Relaxed structures from a DFT study of interstitial H next to interstitial H in Al2O3 (C2/m)

They can include metastable forms and reference structures, such as a clean host or a free molecule. Learned potentials proposed many of the starting structures, and made any amorphous part.

A periodic cell (Al76H2O114, charge +2), relaxed in HSE06:
192
Lattice="1.3653 11.6324 -5.4461 -10.4372 5.8162 -5.4461 3.1706 7.2702 10.8922" pbc="T T T"
Al -8.412 14.552 -9.272
Al -8.421 17.449 -9.264
O -7.962 11.626 -7.686
O -8.02 14.548 -7.563
O -8.005 17.46 -7.57
Al -5.141 13.114 -7.03
Al -5.201 16.007 -7.046
O -4.244 14.568 -6.758
O -4.223 11.655 -6.745
Al -8.352 13.193 -6.362
Al -2.401 14.555 -6.439
Al -8.328 16.029 -6.435
Al -8.36 10.182 -6.308
O -6.506 10.182 -5.889
O -0.567 11.645 -5.812
O -6.503 13.063 -5.846
O -6.498 15.991 -5.808
O -6.494 18.905 -5.817
O -8.484 8.72 -5.119
O -2.563 10.185 -5.079
O -8.485 11.645 -5.118
O -2.56 13.098 -5.077
O -8.484 14.55 -5.06
O -2.568 15.999 -5.083
Al -6.651 17.459 -4.457
Al -6.646 20.359 -4.459
Al -6.648 5.788 -4.429
Al -6.624 8.709 -4.448
Al -0.743 10.183 -4.443
Al -6.622 11.653 -4.445
Al -0.739 13.092 -4.443
Al -6.64 14.566 -4.434
O -4.802 8.73 -4.14
O 1.093 10.181 -4.119
O -4.798 11.629 -4.139
O 1.107 13.09 -4.142
O -4.806 14.533 -4.131
O -4.81 17.442 -4.126
Al -3.873 7.268 -3.834
Al -3.852 10.178 -3.832
Al -3.857 13.085 -3.838
Al -3.869 15.991 -3.848
O -6.964 10.182 -3.354
O -6.976 4.345 -3.305
O -6.965 7.269 -3.332
O -1.068 8.726 -3.314
O -1.05 11.638 -3.314
O -6.96 13.093 -3.328
O -1.039 14.548 -3.317
O -6.969 16.005 -3.321
O -6.97 18.904 -3.329
O -6.959 21.806 -3.317
O -3.467 4.37 -2.136
O -3.471 7.272 -2.133
O -3.467 10.18 -2.129
O -3.47 13.085 -2.13
O -3.465 15.988 -2.139
O -3.464 18.894 -2.139
Al -0.674 5.814 -1.619
Al -6.567 7.278 -1.615
Al -0.662 8.722 -1.611
Al -6.569 10.184 -1.627
Al -0.666 11.632 -1.603
Al -6.568 13.093 -1.609
Al -0.66 14.54 -1.605
Al -6.584 16 -1.621
Al -0.658 17.446 -1.609
Al -6.581 18.9 -1.63
Al -6.557 21.806 -1.612
O 0.33 4.364 -1.384
O -5.629 5.826 -1.329
O 0.299 7.252 -1.347
O -5.63 8.732 -1.342
O 0.274 10.176 -1.317
O -5.631 11.637 -1.337
O 0.273 13.087 -1.316
O -5.634 14.554 -1.319
O 0.274 15.994 -1.316
O -5.635 17.449 -1.313
O -5.629 20.341 -1.313
Al -3.786 5.821 -0.999
Al -3.786 8.725 -0.999
Al -3.789 11.628 -0.996
Al 2.112 13.098 -0.989
Al -3.785 14.531 -1.013
Al -3.782 17.441 -1.031
Al -3.785 20.347 -1.014
O -1.936 2.923 -0.369
O -1.944 5.812 -0.371
O -1.95 8.719 -0.367
O -7.856 10.18 -0.375
O -1.962 11.64 -0.36
O -7.864 13.086 -0.368
O -1.959 14.55 -0.352
O -1.957 17.445 -0.347
O -3.94 7.267 0.359
O -3.944 10.177 0.36
O 1.95 11.639 0.366
O -3.949 13.101 0.37
O 1.955 14.546 0.362
O -3.951 16.004 0.352
O -3.95 18.886 0.354
O -3.948 21.793 0.375
Al -2.108 4.369 0.995
Al -2.115 7.278 0.993
Al -2.12 10.185 0.996
Al -8.012 11.624 0.992
Al -2.125 13.09 1
Al -2.098 15.994 0.979
Al -2.101 18.893 0.982
O -0.247 4.369 1.285
O -0.266 7.283 1.305
O -6.173 8.715 1.316
O -0.282 10.195 1.326
O -6.173 11.62 1.321
O -0.29 13.105 1.337
O -6.205 14.504 1.319
O -0.278 16.004 1.34
O -6.232 17.443 1.306
O -0.283 18.893 1.343
O -6.204 20.384 1.321
Al -5.337 15.977 1.433
Al -5.338 18.909 1.433
Al 0.658 2.91 1.618
Al 0.653 5.832 1.617
Al -5.237 7.264 1.598
Al 0.644 8.744 1.628
Al -5.238 10.166 1.602
Al 0.654 11.648 1.613
Al -5.239 13.065 1.614
Al 0.669 14.548 1.61
Al 0.68 17.45 1.614
O -2.409 5.819 2.128
O -2.427 8.727 2.131
O -2.445 11.643 2.134
O -2.463 14.584 2.164
O -2.465 17.446 2.185
O -2.466 20.308 2.172
H -3.832 15.983 3.063
H -3.834 18.942 3.066
O -4.79 16.004 3.206
O 1.068 2.914 3.312
O 1.064 5.818 3.312
O 1.057 8.724 3.324
O -4.835 10.163 3.314
O 1.064 11.628 3.318
O -4.847 13.077 3.326
O 1.069 14.537 3.317
O 1.067 17.453 3.322
O 1.074 20.368 3.32
Al -2.034 8.718 3.839
Al -2.039 11.619 3.838
Al -1.975 14.517 3.855
Al -1.918 17.452 3.867
O -1.097 7.268 4.134
O -1.104 10.171 4.132
O -6.984 11.628 4.13
O -1.083 13.06 4.131
O -6.959 14.558 4.097
O -1.056 15.977 4.144
Al 0.734 10.175 4.448
Al -5.15 11.598 4.448
Al 0.754 13.081 4.444
Al 0.751 4.365 4.453
Al 0.744 7.267 4.453
Al -5.173 14.437 4.525
Al 0.783 15.993 4.452
Al 0.791 18.915 4.458
O -3.334 14.568 5.042
O -3.328 8.709 5.099
O 2.57 10.174 5.083
O -3.332 11.629 5.089
O 2.576 13.081 5.081
O 2.586 15.994 5.081
O 0.593 5.815 5.809
O 0.577 8.719 5.816
O 0.57 11.624 5.813
O -5.31 13.079 5.831
O 0.589 14.536 5.811
Al 2.387 8.705 6.435
Al 2.36 11.626 6.43
Al 2.392 14.552 6.439
Al -3.495 10.161 6.453
O -1.664 10.164 6.785
O -1.65 13.088 6.762
Al -0.707 8.72 7.064
Al -0.726 11.625 7.059
O 2.103 7.261 7.578
O 2.104 10.172 7.573
O 2.105 13.085 7.571
Al 2.524 7.27 9.277
Al 2.503 10.18 9.273

A periodic cell (Al76H2O114), relaxed in HSE06:
192
Lattice="1.3653 11.6324 -5.4461 -10.4372 5.8162 -5.4461 3.1706 7.2702 10.8922" pbc="T T T"
Al -8.414 14.537 -9.28
Al -8.417 17.447 -9.271
O -8.017 11.634 -7.575
O -8.008 14.539 -7.576
O -8.005 17.447 -7.572
Al -5.199 13.089 -7.056
Al -5.196 15.996 -7.059
O -4.263 11.636 -6.766
O -4.263 14.541 -6.769
Al -8.343 10.192 -6.43
Al -8.325 13.088 -6.443
Al -2.424 14.544 -6.442
Al -8.317 15.992 -6.44
O -6.499 10.176 -5.814
O -0.596 11.633 -5.808
O -6.493 13.083 -5.813
O -6.486 15.988 -5.813
O -6.486 18.901 -5.814
O -8.485 8.718 -5.063
O -2.576 10.181 -5.073
O -8.484 11.631 -5.079
O -2.582 13.086 -5.082
O -8.479 14.536 -5.081
O -2.583 15.997 -5.083
Al -6.649 5.815 -4.454
Al -6.648 8.728 -4.455
Al -6.65 11.632 -4.451
Al -0.751 13.086 -4.455
Al -6.648 14.539 -4.452
Al -6.643 17.446 -4.454
Al -6.648 20.355 -4.454
Al -0.75 10.18 -4.449
O -4.809 8.724 -4.122
O 1.09 10.176 -4.119
O -4.81 11.63 -4.127
O 1.087 13.085 -4.119
O -4.808 14.539 -4.126
O -4.807 17.45 -4.125
Al -3.872 7.272 -3.831
Al -3.873 10.178 -3.833
Al -3.875 13.084 -3.839
Al -3.874 15.995 -3.839
O -6.962 4.362 -3.318
O -6.953 7.272 -3.325
O -1.061 8.725 -3.315
O -6.96 10.179 -3.318
O -1.061 11.633 -3.316
O -6.961 13.086 -3.318
O -1.065 14.54 -3.324
O -6.961 15.992 -3.317
O -6.961 18.9 -3.319
O -6.968 21.807 -3.32
O -3.478 4.366 -2.129
O -3.474 7.273 -2.125
O -3.474 10.18 -2.126
O -3.469 13.084 -2.135
O -3.469 15.995 -2.135
O -3.475 18.899 -2.127
Al -0.673 2.914 -1.613
Al -0.673 5.824 -1.612
Al -6.561 7.273 -1.616
Al -0.662 8.727 -1.609
Al -6.562 10.181 -1.612
Al -0.652 11.631 -1.614
Al -6.565 13.088 -1.61
Al -0.653 14.538 -1.624
Al -6.568 15.991 -1.608
Al -0.655 17.446 -1.617
Al -6.562 18.897 -1.612
Al -6.571 21.802 -1.613
O 0.253 4.372 -1.311
O -5.629 5.819 -1.323
O 0.271 7.272 -1.321
O -5.627 8.726 -1.322
O 0.279 10.177 -1.322
O -5.627 11.634 -1.322
O 0.281 13.086 -1.333
O -5.623 14.54 -1.324
O 0.279 15.991 -1.335
O -5.628 17.444 -1.322
O -5.63 20.352 -1.321
Al -3.791 5.819 -0.993
Al -3.788 8.727 -0.991
Al -3.786 11.635 -0.992
Al 2.12 13.086 -0.99
Al -3.778 14.54 -1.013
Al -3.786 17.444 -0.992
Al -3.789 20.351 -0.994
O -1.964 2.911 -0.366
O -1.963 5.821 -0.366
O -1.956 8.727 -0.364
O -7.855 10.177 -0.369
O -1.944 11.63 -0.369
O -7.868 13.082 -0.377
O -1.947 14.54 -0.38
O -1.945 17.45 -0.369
O -3.947 7.274 0.368
O -3.941 10.181 0.371
O 1.972 11.621 0.361
O -3.936 13.068 0.358
O 1.962 14.537 0.364
O -3.936 16.012 0.358
O -3.942 18.899 0.37
O -3.949 21.809 0.369
Al -2.118 4.362 0.99
Al -2.117 7.27 0.994
Al -2.109 10.176 0.997
Al -8.017 11.631 0.988
Al -2.055 13.068 0.973
Al -2.055 16.013 0.973
Al -2.11 18.904 0.997
O -0.278 4.358 1.322
O -0.276 7.266 1.319
O -6.174 8.727 1.323
O -0.267 10.173 1.321
O -6.182 11.634 1.317
O -0.226 13.062 1.289
O -6.258 14.539 1.29
O -0.226 16.019 1.291
O -6.184 17.445 1.316
O -0.269 18.907 1.323
O -6.175 20.352 1.321
Al 0.655 2.906 1.62
Al 0.657 5.812 1.608
Al -5.24 7.273 1.613
Al 0.663 8.716 1.608
Al -5.241 10.185 1.612
Al 0.688 11.615 1.61
Al -5.273 13.107 1.605
Al 0.662 14.541 1.608
Al -5.274 15.973 1.605
Al 0.69 17.466 1.614
Al -5.243 18.894 1.61
H -3.994 14.54 1.66
O -2.428 5.816 2.126
O -2.426 8.724 2.13
O -2.41 11.641 2.129
O -2.19 14.541 2.123
O -2.41 17.44 2.129
O -2.425 20.357 2.129
H -4.263 14.54 2.346
O 1.067 2.905 3.32
O 1.061 5.811 3.311
O 1.059 8.721 3.314
O -4.846 10.174 3.32
O 1.068 11.628 3.317
O -4.914 13.059 3.345
O 1.047 14.541 3.319
O -4.915 16.021 3.344
O 1.07 17.455 3.323
O 1.059 20.36 3.318
Al -2.027 8.721 3.837
Al -2.028 11.629 3.839
Al -2.027 17.453 3.84
Al -1.963 14.541 3.861
O -1.09 7.268 4.121
O -1.094 10.175 4.125
O -7.013 11.622 4.136
O -7.019 14.54 4.136
O -1.077 13.066 4.15
O -1.077 16.016 4.151
Al 0.75 7.264 4.442
Al 0.747 10.178 4.447
Al 0.752 4.359 4.452
Al -5.173 11.618 4.463
Al 0.758 13.081 4.454
Al -5.192 14.54 4.497
Al 0.757 16.001 4.458
Al 0.747 18.906 4.455
O -3.322 8.724 5.081
O 2.567 10.183 5.072
O -3.329 11.634 5.078
O 2.579 13.088 5.077
O -3.321 14.541 5.051
O 2.577 15.99 5.082
O 0.599 5.82 5.802
O 0.58 8.725 5.809
O 0.59 11.633 5.813
O -5.315 13.092 5.83
O 0.591 14.541 5.817
Al 2.383 8.723 6.438
Al -3.48 10.179 6.441
Al 2.414 11.631 6.44
Al 2.421 14.54 6.442
O -1.641 10.185 6.766
O -1.64 13.091 6.769
Al -0.709 8.732 7.059
Al -0.703 11.637 7.056
O 2.084 7.26 7.575
O 2.085 10.185 7.577
O 2.105 13.089 7.573
Al 2.497 7.263 9.279

A periodic cell (Al76H2O114, charge -2), relaxed in HSE06:
192
Lattice="1.3653 11.6324 -5.4461 -10.4372 5.8162 -5.4461 3.1706 7.2702 10.8922" pbc="T T T"
Al -8.415 14.57 -9.28
Al -8.404 17.511 -9.281
O -7.997 11.641 -7.606
O -8.023 14.544 -7.575
O -8.028 17.452 -7.564
Al -5.181 13.115 -7.068
Al -5.192 16.062 -7.06
O -4.251 11.649 -6.803
O -4.264 14.58 -6.78
Al -8.295 10.179 -6.453
Al -8.321 13.075 -6.44
Al -2.424 14.548 -6.449
Al -8.33 15.993 -6.435
O -6.468 10.182 -5.884
O -0.582 11.638 -5.815
O -6.467 13.114 -5.83
O -6.493 15.996 -5.814
O -6.535 18.861 -5.744
O -8.443 8.677 -5.146
O -2.578 10.183 -5.073
O -8.438 11.674 -5.147
O -2.559 13.104 -5.095
O -8.48 14.538 -5.078
O -2.605 16 -5.088
Al -6.625 5.802 -4.482
Al -6.614 8.718 -4.482
Al -6.591 11.655 -4.501
Al -0.704 13.118 -4.453
Al -6.643 14.542 -4.457
Al -6.653 17.459 -4.451
Al -0.745 10.195 -4.449
Al -6.679 20.355 -4.439
O -4.754 8.69 -4.187
O -4.737 11.684 -4.197
O 1.1 10.216 -4.123
O 1.129 13.162 -4.137
O -4.797 14.545 -4.124
O -4.809 17.454 -4.115
Al -3.859 7.247 -3.834
Al -3.912 10.184 -3.832
Al -3.828 13.111 -3.834
Al -3.883 16.004 -3.832
H -8.744 10.149 -3.471
O -6.885 7.218 -3.405
O -6.639 10.225 -3.416
O -6.95 4.358 -3.326
O -1.044 8.733 -3.319
O -1.047 11.651 -3.329
O -6.946 13.083 -3.328
O -1.108 14.532 -3.304
O -6.951 15.991 -3.317
O -6.976 18.893 -3.286
O -6.972 21.809 -3.284
O -3.495 4.374 -2.129
O -3.411 7.262 -2.146
O -3.429 10.186 -2.142
O -3.489 13.068 -2.117
O -3.492 15.985 -2.127
O -3.492 18.906 -2.137
H -7.595 8.753 -1.975
Al -6.621 10.021 -1.65
Al -0.649 2.909 -1.596
Al -0.668 5.809 -1.587
Al -6.653 7.438 -1.647
Al -0.653 8.714 -1.613
Al -0.708 11.608 -1.611
Al -6.569 13.024 -1.611
Al -0.624 14.534 -1.614
Al -6.559 15.965 -1.611
Al -0.677 17.471 -1.612
Al -6.557 18.889 -1.599
Al -6.562 21.806 -1.596
O 0.291 4.363 -1.336
O -5.666 5.909 -1.338
O 0.273 7.264 -1.331
O -5.471 8.714 -1.253
O 0.261 10.174 -1.322
O -5.665 11.557 -1.308
O -5.637 14.502 -1.322
O 0.217 16.028 -1.259
O -5.63 17.428 -1.316
O -5.631 20.35 -1.306
O 0.2 13.034 -1.249
Al -3.824 5.852 -1.005
Al -3.725 8.715 -0.996
Al -3.832 11.6 -0.992
Al -3.791 14.523 -0.996
Al -3.792 17.446 -1.005
Al -3.794 20.359 -1.003
Al 2.054 13.063 -0.945
O -1.977 2.904 -0.393
O -1.986 5.822 -0.379
O -1.931 8.718 -0.358
O -1.978 11.615 -0.35
O -7.863 13.1 -0.354
O -1.959 14.535 -0.373
O -1.978 17.461 -0.371
O -7.896 10.225 -0.299
O -3.915 7.264 0.38
O -3.924 10.183 0.393
O 1.93 11.605 0.384
O -3.955 13.08 0.37
O 1.931 14.537 0.438
O -3.95 15.989 0.356
O -3.953 18.91 0.357
O -3.949 21.816 0.366
Al -2.177 4.371 0.997
Al -2.078 7.234 1.006
Al -2.112 10.17 1.003
Al -8.03 11.621 0.998
Al -2.118 13.075 0.981
Al -2.118 15.985 0.975
Al -2.126 18.903 0.985
O -0.43 4.372 1.254
O -0.236 7.177 1.338
O -6.193 8.723 1.337
O -0.272 10.138 1.334
O -6.182 11.637 1.339
O -6.174 14.544 1.315
O -6.172 17.455 1.306
O -0.291 18.899 1.328
O -6.173 20.377 1.316
O -0.286 13.069 1.357
O -0.292 15.988 1.352
Al 0.751 5.648 1.648
Al -5.234 7.278 1.588
Al 0.656 8.656 1.614
Al -5.252 10.177 1.596
Al 0.644 11.603 1.623
Al -5.247 13.087 1.611
Al 0.639 14.531 1.646
Al -5.241 15.999 1.596
Al 0.641 17.443 1.634
Al -5.246 18.915 1.599
Al 0.72 3.065 1.651
O -2.491 5.824 2.146
O -2.407 8.712 2.13
O -2.418 11.629 2.138
O -2.426 14.533 2.114
O -2.429 17.446 2.106
O -2.427 20.361 2.121
O 1.048 8.728 3.326
O -4.85 10.178 3.312
O 1.061 11.628 3.326
O -4.844 13.083 3.312
O 1.063 14.543 3.341
O -4.831 15.996 3.284
O 1.061 17.456 3.333
O 1.053 20.36 3.309
O 0.737 2.861 3.417
O 0.983 5.868 3.405
Al -2.036 8.741 3.836
Al -2.018 11.643 3.837
Al -2.007 14.545 3.813
Al -2.004 17.458 3.801
O -1.092 10.188 4.133
O -6.994 11.629 4.132
O -1.075 13.09 4.118
O -6.986 14.536 4.108
O -1.073 16.001 4.095
O -1.125 7.296 4.156
Al -5.139 14.551 4.449
Al 0.713 4.368 4.482
Al 0.723 7.284 4.483
Al 0.753 10.176 4.452
Al -5.158 11.64 4.452
Al 0.76 13.086 4.462
Al 0.753 16.003 4.472
Al 0.752 18.914 4.466
O -3.297 14.518 5.026
O -3.334 8.734 5.075
O 2.583 10.173 5.081
O -3.317 11.624 5.07
O 2.588 13.079 5.089
O 2.584 16 5.091
O 0.586 8.732 5.823
O 0.603 11.622 5.818
O -5.306 13.073 5.801
O 0.613 14.528 5.818
O 0.566 5.839 5.867
Al 2.427 8.717 6.441
Al -3.484 10.18 6.441
Al 2.428 11.629 6.449
Al 2.426 14.542 6.452
O -1.606 13.061 6.737
O -1.639 10.169 6.76
Al -0.713 8.713 7.056
Al -0.695 11.615 7.057
O 2.113 7.274 7.581
O 2.119 10.178 7.581
O 2.126 13.082 7.584
Al 2.516 7.27 9.282

A periodic cell (Al76H2O114, charge +2), relaxed in DD-r2SCAN (33.2% exact exchange):
192
Lattice="1.3586 11.5454 -5.41 -10.3475 5.7727 -5.41 3.1359 7.2159 10.82" pbc="T T T"
Al -8.335 14.442 -9.209
Al -8.343 17.317 -9.201
O -7.891 11.537 -7.631
O -7.946 14.437 -7.511
O -7.931 17.327 -7.518
Al -5.096 13.017 -6.98
Al -5.157 15.888 -6.998
O -4.183 11.568 -6.701
O -4.203 14.46 -6.713
Al -2.376 14.446 -6.394
Al -8.256 15.907 -6.39
Al -8.288 10.105 -6.267
Al -8.28 13.091 -6.32
O -6.448 10.105 -5.847
O -0.559 11.556 -5.769
O -6.446 12.965 -5.804
O -6.441 15.869 -5.766
O -6.436 18.762 -5.774
O -8.413 8.654 -5.086
O -8.414 11.556 -5.084
O -2.541 10.108 -5.045
O -2.538 12.999 -5.043
O -8.414 14.44 -5.027
O -2.546 15.878 -5.048
Al -6.593 5.744 -4.399
Al -6.57 8.643 -4.417
Al -0.737 10.106 -4.412
Al -6.568 11.565 -4.414
Al -0.732 12.993 -4.412
Al -6.586 14.455 -4.404
Al -6.596 17.327 -4.426
Al -6.591 20.205 -4.428
O -4.762 8.664 -4.11
O 1.085 10.104 -4.088
O -4.758 11.541 -4.109
O 1.099 12.991 -4.11
O -4.766 14.423 -4.1
O -4.77 17.31 -4.095
Al -3.837 7.212 -3.806
Al -3.816 10.101 -3.804
Al -3.821 12.986 -3.81
Al -3.833 15.87 -3.819
O -6.923 4.311 -3.281
O -6.912 7.214 -3.308
O -1.063 8.66 -3.289
O -6.911 10.104 -3.33
O -1.045 11.55 -3.29
O -6.907 12.993 -3.304
O -1.035 14.438 -3.292
O -6.916 15.883 -3.297
O -6.916 18.761 -3.304
O -6.906 21.641 -3.293
O -3.433 4.337 -2.12
O -3.438 7.217 -2.117
O -3.435 10.103 -2.113
O -3.438 12.986 -2.114
O -3.433 15.867 -2.122
O -3.432 18.752 -2.121
Al -0.673 5.769 -1.607
Al -6.517 7.223 -1.603
Al -0.661 8.655 -1.598
Al -6.519 10.106 -1.615
Al -0.664 11.544 -1.59
Al -6.518 12.993 -1.597
Al -0.659 14.429 -1.591
Al -6.535 15.879 -1.609
Al -0.657 17.313 -1.596
Al -6.531 18.757 -1.617
Al -6.507 21.641 -1.599
O 0.326 4.33 -1.374
O -5.583 5.782 -1.32
O 0.296 7.197 -1.338
O -5.584 8.665 -1.333
O 0.271 10.098 -1.308
O -5.585 11.549 -1.328
O 0.271 12.987 -1.307
O -5.588 14.443 -1.31
O 0.272 15.873 -1.307
O -5.59 17.317 -1.303
O -5.583 20.188 -1.303
Al -3.755 5.777 -0.989
Al -3.755 8.659 -0.989
Al -3.758 11.54 -0.986
Al 2.094 12.998 -0.98
Al -3.755 14.421 -1.002
Al -3.752 17.309 -1.02
Al -3.754 20.194 -1.003
O -1.92 2.9 -0.362
O -1.928 5.768 -0.363
O -1.935 8.652 -0.359
O -7.792 10.102 -0.368
O -1.946 11.552 -0.353
O -7.801 12.986 -0.362
O -1.944 14.44 -0.344
O -1.942 17.313 -0.34
O -3.912 7.211 0.357
O -3.916 10.1 0.358
O 1.931 11.55 0.364
O -3.921 13.001 0.367
O 1.936 14.435 0.359
O -3.923 15.883 0.352
O -3.922 18.744 0.355
O -3.919 21.628 0.373
Al -2.094 4.335 0.991
Al -2.101 7.222 0.989
Al -2.106 10.107 0.991
Al -7.951 11.536 0.986
Al -2.112 12.991 0.995
Al -2.085 15.874 0.975
Al -2.088 18.75 0.978
O -0.249 4.335 1.281
O -0.267 7.227 1.301
O -6.127 8.648 1.312
O -0.284 10.117 1.322
O -6.127 11.531 1.317
O -0.291 13.005 1.333
O -6.159 14.393 1.314
O -0.28 15.883 1.336
O -6.185 17.311 1.301
O -0.284 18.751 1.339
O -6.157 20.23 1.316
Al -5.296 15.855 1.429
Al -5.297 18.766 1.429
Al 0.654 2.887 1.609
Al 0.649 5.787 1.608
Al -5.194 7.207 1.591
Al 0.639 8.678 1.619
Al -5.195 10.088 1.594
Al 0.649 11.559 1.604
Al -5.197 12.965 1.605
Al 0.664 14.438 1.602
Al 0.674 17.318 1.605
O -2.398 5.774 2.117
O -2.416 8.66 2.12
O -2.434 11.554 2.123
O -2.451 14.473 2.154
O -2.453 17.314 2.175
O -2.453 20.155 2.161
H -3.804 15.861 3.043
H -3.806 18.801 3.047
O -4.753 15.883 3.188
O 1.059 2.89 3.292
O 1.055 5.773 3.291
O 1.049 8.656 3.303
O -4.796 10.086 3.294
O 1.056 11.539 3.297
O -4.807 12.979 3.306
O 1.061 14.426 3.297
O 1.058 17.321 3.302
O 1.065 20.215 3.299
Al -2.026 8.65 3.816
Al -2.03 11.53 3.814
Al -1.965 14.405 3.832
Al -1.907 17.32 3.845
O -1.093 7.211 4.107
O -1.099 10.093 4.105
O -6.931 11.54 4.103
O -1.078 12.959 4.104
O -6.907 14.448 4.07
O -1.052 15.855 4.116
Al 0.74 4.33 4.426
Al 0.733 7.21 4.426
Al 0.724 10.096 4.421
Al -5.113 11.511 4.421
Al 0.744 12.981 4.417
Al 0.772 15.872 4.426
Al 0.781 18.773 4.431
Al -5.135 14.33 4.495
O -3.311 14.457 5.012
O -3.306 8.643 5.07
O 2.545 10.096 5.054
O -3.309 11.54 5.059
O 2.551 12.982 5.052
O 2.561 15.873 5.052
O 0.58 5.769 5.77
O 0.565 8.652 5.777
O 0.557 11.535 5.775
O -5.274 12.979 5.791
O 0.576 14.426 5.773
Al 2.359 8.637 6.394
Al -3.475 10.083 6.413
Al 2.332 11.538 6.39
Al 2.364 14.442 6.398
O -1.658 10.087 6.745
O -1.644 12.989 6.721
Al -0.706 8.653 7.019
Al -0.724 11.537 7.014
O 2.073 7.205 7.531
O 2.074 10.094 7.524
O 2.074 12.986 7.523
Al 2.491 7.214 9.217
Al 2.47 10.103 9.213

A periodic cell (Al76H2O114), relaxed in DD-r2SCAN (33.2% exact exchange):
192
Lattice="1.3586 11.5454 -5.41 -10.3475 5.7727 -5.41 3.1359 7.2159 10.82" pbc="T T T"
Al -8.336 14.428 -9.217
Al -8.338 17.317 -9.209
O -7.941 11.547 -7.524
O -7.932 14.43 -7.525
O -7.929 17.317 -7.521
Al -5.154 12.991 -7.008
Al -5.151 15.876 -7.011
O -4.223 11.55 -6.722
O -4.222 14.433 -6.725
Al -8.269 10.115 -6.386
Al -8.251 12.99 -6.398
Al -2.398 14.435 -6.398
Al -8.243 15.873 -6.396
O -6.44 10.1 -5.773
O -0.585 11.547 -5.766
O -6.435 12.985 -5.771
O -6.428 15.869 -5.771
O -6.428 18.76 -5.772
O -2.559 15.877 -5.05
O -8.414 8.653 -5.031
O -2.553 10.106 -5.041
O -8.413 11.544 -5.047
O -2.559 12.989 -5.049
O -8.407 14.428 -5.048
Al -6.593 5.771 -4.424
Al -6.592 8.663 -4.425
Al -0.742 10.104 -4.419
Al -6.594 11.546 -4.421
Al -0.743 12.988 -4.425
Al -6.592 14.43 -4.422
Al -6.586 17.315 -4.424
Al -6.592 20.203 -4.424
O -4.768 8.659 -4.092
O 1.083 10.1 -4.089
O -4.768 11.543 -4.096
O 1.08 12.987 -4.089
O -4.767 14.431 -4.095
O -4.766 17.319 -4.095
Al -3.834 7.218 -3.804
Al -3.836 10.102 -3.806
Al -3.838 12.987 -3.813
Al -3.837 15.875 -3.812
O -6.907 4.33 -3.295
O -6.899 7.217 -3.302
O -1.054 8.66 -3.292
O -6.906 10.104 -3.295
O -1.055 11.546 -3.293
O -6.907 12.988 -3.294
O -1.059 14.431 -3.3
O -6.906 15.873 -3.294
O -6.907 18.758 -3.295
O -6.914 21.644 -3.297
O -3.444 4.334 -2.115
O -3.44 7.219 -2.11
O -3.44 10.104 -2.111
O -3.435 12.986 -2.121
O -3.435 15.876 -2.12
O -3.441 18.758 -2.112
Al -0.67 2.892 -1.601
Al -0.67 5.78 -1.601
Al -6.51 7.219 -1.604
Al -0.659 8.662 -1.598
Al -6.51 10.105 -1.6
Al -0.649 11.544 -1.603
Al -6.513 12.99 -1.598
Al -0.65 14.429 -1.612
Al -6.516 15.872 -1.597
Al -0.652 17.316 -1.605
Al -6.511 18.755 -1.6
Al -6.52 21.639 -1.602
O 0.253 4.339 -1.303
O -5.582 5.775 -1.315
O 0.27 7.218 -1.313
O -5.58 8.661 -1.314
O 0.279 10.101 -1.314
O -5.58 11.548 -1.314
O 0.281 12.988 -1.325
O -5.575 14.432 -1.316
O 0.278 15.872 -1.327
O -5.581 17.313 -1.314
O -5.583 20.2 -1.313
Al -3.758 5.775 -0.985
Al -3.755 8.662 -0.983
Al -3.753 11.548 -0.983
Al 2.104 12.988 -0.983
Al -3.745 14.431 -1.006
Al -3.754 17.314 -0.984
Al -3.757 20.199 -0.986
O -1.947 2.889 -0.36
O -1.946 5.778 -0.36
O -1.939 8.661 -0.359
O -7.79 10.101 -0.363
O -1.927 11.543 -0.363
O -7.803 12.984 -0.372
O -1.93 14.431 -0.374
O -1.928 17.32 -0.364
O -3.917 7.22 0.364
O -3.911 10.105 0.367
O 1.954 11.534 0.357
O -3.906 12.97 0.354
O 1.945 14.428 0.36
O -3.907 15.893 0.355
O -3.912 18.758 0.366
O -3.918 21.646 0.365
Al -2.103 4.33 0.984
Al -2.102 7.216 0.988
Al -2.094 10.1 0.991
Al -7.955 11.544 0.982
Al -2.04 12.971 0.968
Al -2.04 15.893 0.969
Al -2.095 18.762 0.991
O -0.278 4.326 1.316
O -0.276 7.212 1.313
O -6.126 8.662 1.317
O -0.267 10.097 1.315
O -6.134 11.546 1.31
O -0.226 12.965 1.283
O -6.211 14.431 1.284
O -0.226 15.9 1.285
O -6.137 17.316 1.309
O -0.269 18.765 1.317
O -6.128 20.2 1.315
Al 0.651 2.885 1.61
Al 0.652 5.768 1.598
Al -5.196 7.218 1.603
Al 0.658 8.651 1.598
Al -5.197 10.108 1.602
Al 0.684 11.528 1.6
Al -5.23 13.007 1.595
H -3.98 14.431 1.641
Al 0.658 14.432 1.598
Al -5.231 15.855 1.595
Al 0.685 17.336 1.604
Al -5.199 18.754 1.6
O -2.416 5.773 2.113
O -2.413 8.659 2.117
O -2.396 11.554 2.116
O -2.175 14.432 2.112
O -2.397 17.309 2.116
O -2.412 20.204 2.117
H -4.222 14.431 2.322
O 1.06 2.884 3.298
O 1.053 5.767 3.289
O 1.052 8.656 3.292
O -4.805 10.098 3.298
O 1.061 11.541 3.296
O -4.872 12.962 3.322
O 1.04 14.433 3.297
O -4.873 15.901 3.322
O 1.063 17.325 3.302
O 1.051 20.208 3.296
Al -2.018 8.656 3.812
Al -2.018 11.542 3.815
Al -1.952 14.432 3.837
Al -2.017 17.323 3.815
O -1.084 7.214 4.093
O -1.088 10.099 4.096
O -6.959 11.536 4.108
O -1.071 12.968 4.123
O -6.965 14.431 4.107
O -1.07 15.897 4.124
Al 0.743 4.327 4.423
Al 0.741 7.21 4.414
Al 0.737 10.102 4.418
Al -5.133 11.531 4.435
Al 0.749 12.983 4.426
Al 0.748 15.881 4.429
Al 0.738 18.765 4.427
Al -5.152 14.431 4.468
O 2.542 10.106 5.042
O -3.305 11.547 5.048
O 2.555 12.99 5.047
O -3.297 14.432 5.02
O -3.299 8.659 5.05
O 2.553 15.87 5.051
O 0.588 5.777 5.762
O 0.568 8.66 5.769
O 0.579 11.546 5.773
O -5.278 12.994 5.79
O 0.58 14.433 5.777
Al 2.356 8.658 6.395
Al -3.459 10.103 6.398
Al 2.387 11.544 6.398
Al 2.394 14.432 6.4
O -1.635 10.109 6.724
O -1.633 12.993 6.727
Al -0.707 8.667 7.013
Al -0.7 11.55 7.01
O 2.056 7.206 7.526
O 2.057 10.109 7.528
O 2.076 12.991 7.524
Al 2.465 7.209 9.218
